Relaxed surfaces of NiZnP2 (P-3m1)

Miller indices refer to the conventional cell with roughly a = 3.7 Å, c = 4.9 Å. A slab's termination, or an adsorbate's site, needn't be the most stable one. Unless it was free, the lattice is the bulk crystal's, which may come from another functional.

A (01-11) slab (6 Ni, 12 P and 6 Zn atoms), relaxed in r2SCAN with the first 10 atoms held:
24
Lattice="3.6588 0 0 -1.8294 5.8696 0 0 0 29.0209" pbc="T T F"
Zn 0 5.501 11.362
P 1.829 2.043 12.324
Ni 0 3.421 12.696
P 1.829 4.799 13.067
Zn 0 1.341 14.029
P 0 3.754 14.992
Ni 1.829 5.131 15.363
P 1.829 0.64 15.734
Zn 1.829 3.052 16.696
P 1.829 5.464 17.659
P 0 4.781 6.961
Ni 1.829 5.863 7.636
P 1.829 1.212 7.679
Zn 1.829 3.575 8.322
P 0 0.446 9.752
Ni 1.829 1.755 10.068
P 0 3.085 10.347
Ni 1.829 0.946 18.029
P 0 2.355 18.339
Zn 0 4.758 19.439
P 1.829 1.367 20.337
Ni 0 2.675 20.625
P 1.829 3.902 21.219
Zn 0 0.303 21.525

A (10-10) slab (10 Ni, 20 P and 10 Zn atoms), relaxed in r2SCAN with the first 16 atoms held:
40
Lattice="6.1481 0 0 1.7933 5.8807 0 0 0 29.8229" pbc="T T F"
Ni 0 0 12.271
Zn 1.985 1.47 12.271
Ni 3.971 2.94 12.271
Zn 5.956 4.411 12.271
P 5.83 2.041 13.327
P 3.653 4.981 13.327
P 3.2 2.369 14.383
P 7.17 5.31 14.383
Zn 3.074 0 15.44
Ni 5.059 1.47 15.44
Zn 0.897 2.94 15.44
Ni 2.882 4.411 15.44
P 0.771 0.571 16.496
P 4.742 3.511 16.496
P 4.288 0.899 17.552
P 2.111 3.84 17.552
P 3.389 4.795 7.174
P 3.312 2.691 7.985
P 7.508 5.344 8.005
Zn 0.959 2.989 8.821
Zn 3.104 0.039 8.983
Ni 5.1 1.515 9.074
Ni 2.965 4.471 9.414
P 0.741 0.655 10.153
P 4.819 3.474 10.161
P 4.293 0.906 11.123
P 2.123 3.848 11.326
Ni 0.006 0.003 18.538
Ni 3.975 2.945 18.511
Zn 1.997 1.472 18.737
P 5.761 2.046 19.532
P 3.638 4.911 19.541
Zn 6.241 4.63 19.75
P 3.177 2.359 20.727
Ni 4.983 0.946 21.247
Ni 2.349 4.497 21.248
Zn 6.933 2.618 21.671
Zn 4.522 5.879 21.675
P 6.77 5.019 22.689
P 0.572 0.431 22.79

A (01-12) slab (7 Ni, 14 P and 7 Zn atoms), relaxed in r2SCAN:
28
Lattice="3.6588 0 0 0 8.0356 0 0 0 25.8838" pbc="T T F"
P 1.829 1.376 7.007
P 1.829 6.675 7.081
Ni 0 0.003 7.209
Zn 1.829 4.306 7.296
P 0 3.876 8.924
Zn 0 6.434 8.957
P 0 1.136 9.089
Ni 1.829 2.49 9.083
P 1.829 6.423 10.883
Zn 1.829 0.951 10.987
Ni 0 5.01 10.974
P 1.829 3.57 11.137
P 0 0.872 12.854
Zn 0 3.479 12.942
Ni 1.829 7.497 12.942
P 0 6.086 13.03
P 1.829 3.387 14.747
Ni 0 1.947 14.909
Zn 1.829 6.006 14.897
P 1.829 0.535 15
Ni 1.829 4.467 16.801
P 0 5.821 16.795
Zn 0 0.524 16.926
P 0 3.082 16.96
Zn 1.829 2.652 18.588
Ni 0 6.954 18.675
P 1.829 0.283 18.803
P 1.829 5.581 18.877

A (10-11) slab (12 Ni, 24 P and 12 Zn atoms), relaxed in r2SCAN:
48
Lattice="6.1481 0 0 -2.1774 6.9861 0 0 0 29.9833" pbc="T T F"
Ni 6.017 0 7.816
P 3.642 3.022 8.009
P -0.414 2.1 8.142
Zn 2.076 0.655 8.262
P -1.501 5.064 8.322
P 1.902 6.277 8.311
Zn 0.704 4.167 8.603
Ni 4.066 1.31 9.683
Ni 2.875 4.6 9.827
Zn -0.003 1.852 10.748
Zn -1.168 5.397 10.821
P 2.24 0.762 10.896
P 2.623 6.572 11
P 1.105 4.103 11.116
P 3.657 2.969 11.17
Ni 0.751 6.044 12.265
Ni 1.75 2.376 12.47
P -1.106 5.468 13.503
Zn 2.765 6.606 13.546
Zn 3.833 3.113 13.605
P -0.068 1.848 13.713
P 1.528 4.346 13.682
P 2.526 0.707 13.813
Ni -0.343 3.81 14.899
Ni 0.663 0.122 15.084
P 3.943 3.225 16.17
P 0.389 2.084 16.271
P 2.763 6.573 16.301
Zn 2.635 0.819 16.379
Zn 1.526 4.312 16.437
P -0.75 5.451 16.48
Ni 4.718 1.556 17.513
Ni 3.54 4.874 17.718
P 2.812 0.963 18.813
P 3.187 6.815 18.868
P 1.668 4.346 18.983
P 4.229 3.17 19.087
Zn 0.324 2.081 19.236
Zn -0.688 5.522 19.163
Ni 1.417 6.318 20.156
Ni 2.402 2.622 20.3
Zn 3.588 6.751 21.381
Zn 4.392 3.277 21.721
P 2.389 4.641 21.673
P -0.356 5.854 21.661
P 0.735 1.832 21.842
P 2.827 0.91 21.975
Ni 0.452 3.933 22.167

A (11-22) slab (16 Ni, 32 P and 16 Zn atoms), relaxed in r2SCAN with the first 24 atoms held:
64
Lattice="6.1481 0 0 0 12.6743 0 0 0 25.7414" pbc="T T F"
Zn 5.956 0 10.83
Ni 2.882 3.169 10.83
Zn 5.956 6.337 10.83
Ni 2.882 9.506 10.83
P 3.653 1.056 11.401
P 3.653 7.393 11.401
P 1.022 2.112 11.729
P 1.022 8.45 11.729
Ni 1.793 0 12.3
Zn 4.867 3.169 12.3
Ni 1.793 6.337 12.3
Zn 4.867 9.506 12.3
P 2.564 4.225 12.871
P 2.564 10.562 12.871
P 6.082 5.281 13.199
P 6.082 11.618 13.199
Zn 3.779 0 13.77
Ni 0.705 3.169 13.77
Zn 3.779 6.337 13.77
Ni 0.705 9.506 13.77
P 1.476 1.056 14.341
P 1.476 7.393 14.341
P 4.993 2.112 14.669
P 4.993 8.45 14.669
P 0.206 10.747 7.106
P 4.652 12.176 7.238
P 4.33 5.253 7.452
P 5.754 6.916 7.831
Zn 1.933 6.298 8.044
Zn 1.654 12.483 8.12
Ni 4.893 3.162 8.195
Ni 5.148 9.081 8.162
P 5.694 1.092 8.288
P 3.03 2.062 8.686
P 3.168 8.434 8.765
Zn 0.957 3.311 9.168
Zn 1.053 9.637 9.197
Ni 3.932 12.632 9.395
Ni 4.012 6.364 9.455
P 4.673 10.457 9.818
P 4.71 4.284 9.993
P 2.178 5.248 10.31
P 2.19 11.588 10.361
Ni 5.776 0.029 15.186
Ni 5.761 6.372 15.228
Zn 2.671 9.485 15.358
Zn 2.51 2.997 15.537
P 0.327 4.297 15.766
P 0.337 10.613 15.814
P 3.901 5.206 16.057
P 3.937 11.65 16.283
Ni 4.67 3.165 16.575
Zn 1.667 6.577 16.729
Ni 4.718 9.493 16.656
Zn 1.585 12.604 16.745
P 5.696 1.117 17.303
P 5.525 7.439 17.336
Ni 3.651 0.663 17.605
Zn 0.904 9.235 17.722
Ni 3.745 6.292 17.893
P 3.072 8.446 17.854
Zn 0.582 3.249 18.014
P 2.898 2.625 18.212
P 4.347 4.263 18.613

A (10-12) slab (7 Ni, 14 P and 7 Zn atoms), relaxed in r2SCAN:
28
Lattice="3.6588 0 0 0 8.0356 0 0 0 26.7541" pbc="T T F"
P 1.829 7.611 7.105
Zn 0 0.92 7.685
Ni 1.829 5.477 7.769
P 1.829 3.269 8.057
P 0 5.053 8.83
Ni 0 2.869 9.474
Zn 1.829 7.157 9.473
P 0 0.737 10.185
P 1.829 2.732 10.853
Zn 0 4.651 11.273
Ni 1.829 0.509 11.521
P 1.829 6.295 11.993
P 0 0.309 12.919
Zn 1.829 2.058 13.377
Ni 0 6.076 13.377
P 0 3.807 13.835
P 1.829 5.857 14.761
Ni 1.829 3.608 15.233
Zn 0 7.501 15.482
P 1.829 1.384 15.901
P 0 3.379 16.569
Ni 0 1.247 17.28
Zn 1.829 4.994 17.281
P 0 7.099 17.925
P 1.829 0.848 18.697
Ni 1.829 6.675 18.985
Zn 0 3.196 19.069
P 1.829 4.541 19.649

A (11-21) slab (14 Ni, 28 P and 14 Zn atoms), relaxed in r2SCAN:
56
Lattice="6.3372 0 0 0 10.5373 0 0 0 25.9889" pbc="T T F"
P 0.79 0.282 7.642
P 5.251 1.508 7.583
P 2.115 6.875 7.578
Zn 0.375 8.569 7.79
Ni 3.041 0.753 8.117
P 4.314 5.378 8.082
Ni 0.082 6.109 8.154
Zn 3.143 8.871 8.543
Zn 6.076 3.615 8.617
P 2.036 2.259 9.306
P 5.1 7.454 9.255
Ni 6.305 1.264 9.623
Ni 3.072 6.547 9.714
P 4.194 0.368 9.88
Zn 3.396 4.147 10.019
P 1.096 5.481 9.958
Zn 6.294 9.546 10.586
P 5.258 2.797 10.951
P 2 8.034 11.011
Ni 6.245 7.129 11.213
Ni 3.171 1.937 11.331
P 1.092 1.011 11.581
P 4.193 6.25 11.662
Zn 0.014 4.835 12.127
Zn 3.13 10.109 12.083
P 5.237 8.678 12.66
P 2.131 3.398 12.762
Ni 0.024 2.511 12.969
Ni 3.145 7.839 13.02
P 1.038 6.952 13.227
P 4.268 1.672 13.329
Zn 0.039 0.241 13.906
Zn 3.154 5.515 13.862
P 5.313 4.1 14.327
P 2.076 9.339 14.408
Ni 6.335 8.413 14.658
Ni 3.261 3.221 14.776
P 1.169 2.317 14.978
P 4.248 7.553 15.038
Zn 3.212 0.804 15.403
P 2.072 4.869 16.031
Zn 6.109 6.204 15.97
P 5.312 9.983 16.109
Ni 0.097 3.803 16.275
Ni 3.201 9.087 16.366
P 4.406 2.896 16.734
P 1.132 8.091 16.683
Zn 0.026 1.479 17.446
Zn 3.43 6.735 17.372
Ni 3.086 4.241 17.835
P 5.192 4.973 17.907
Ni 0.127 9.597 17.872
Zn 2.793 1.781 18.199
P 2.378 10.068 18.347
P 1.054 3.476 18.411
P 4.255 8.842 18.406

A (0001) slab (12 Ni, 24 P and 12 Zn atoms), relaxed in r2SCAN with the first 20 atoms held:
48
Lattice="7.3175 0 0 -3.6588 6.3372 0 0 0 28.8026" pbc="T T F"
Zn 0 0 11.931
Zn 3.659 0 11.931
Zn -1.829 3.169 11.931
Zn 1.829 3.169 11.931
P 1.829 1.056 13.442
P 5.488 1.056 13.442
P 0 4.225 13.442
P 3.659 4.225 13.442
Ni 0 0 14.401
Ni 3.659 0 14.401
Ni -1.829 3.169 14.401
Ni 1.829 3.169 14.401
P 0 2.112 15.361
P 3.659 2.112 15.361
P -1.829 5.281 15.361
P 1.829 5.281 15.361
Zn 0 0 16.872
Zn 3.659 0 16.872
Zn -1.829 3.169 16.872
Zn 1.829 3.169 16.872
P 1.829 1.056 5.81
Zn 0.313 0.181 7.255
Zn 3.345 0.181 7.255
Zn 1.829 2.807 7.255
P 5.488 1.06 8.466
P -0.003 4.223 8.466
P 3.662 4.223 8.466
Ni -1.829 3.169 9.379
Ni 1.829 3.351 9.564
Ni 0.158 6.246 9.564
Ni 3.501 6.246 9.564
P 0.034 2.093 10.24
P 3.625 2.093 10.24
P -1.829 5.32 10.24
P 1.829 5.281 10.649
P 1.829 1.056 18.38
P 5.488 1.027 18.473
P 0.025 4.239 18.473
P 3.634 4.239 18.473
Ni -1.829 3.169 19.17
Ni 1.829 3.171 19.345
Ni 0.002 6.336 19.345
Ni 3.657 6.336 19.345
P -0.018 2.123 20.302
P 3.677 2.123 20.302
P -1.829 5.26 20.302
P 1.829 5.281 20.262
Zn -1.829 3.169 21.586
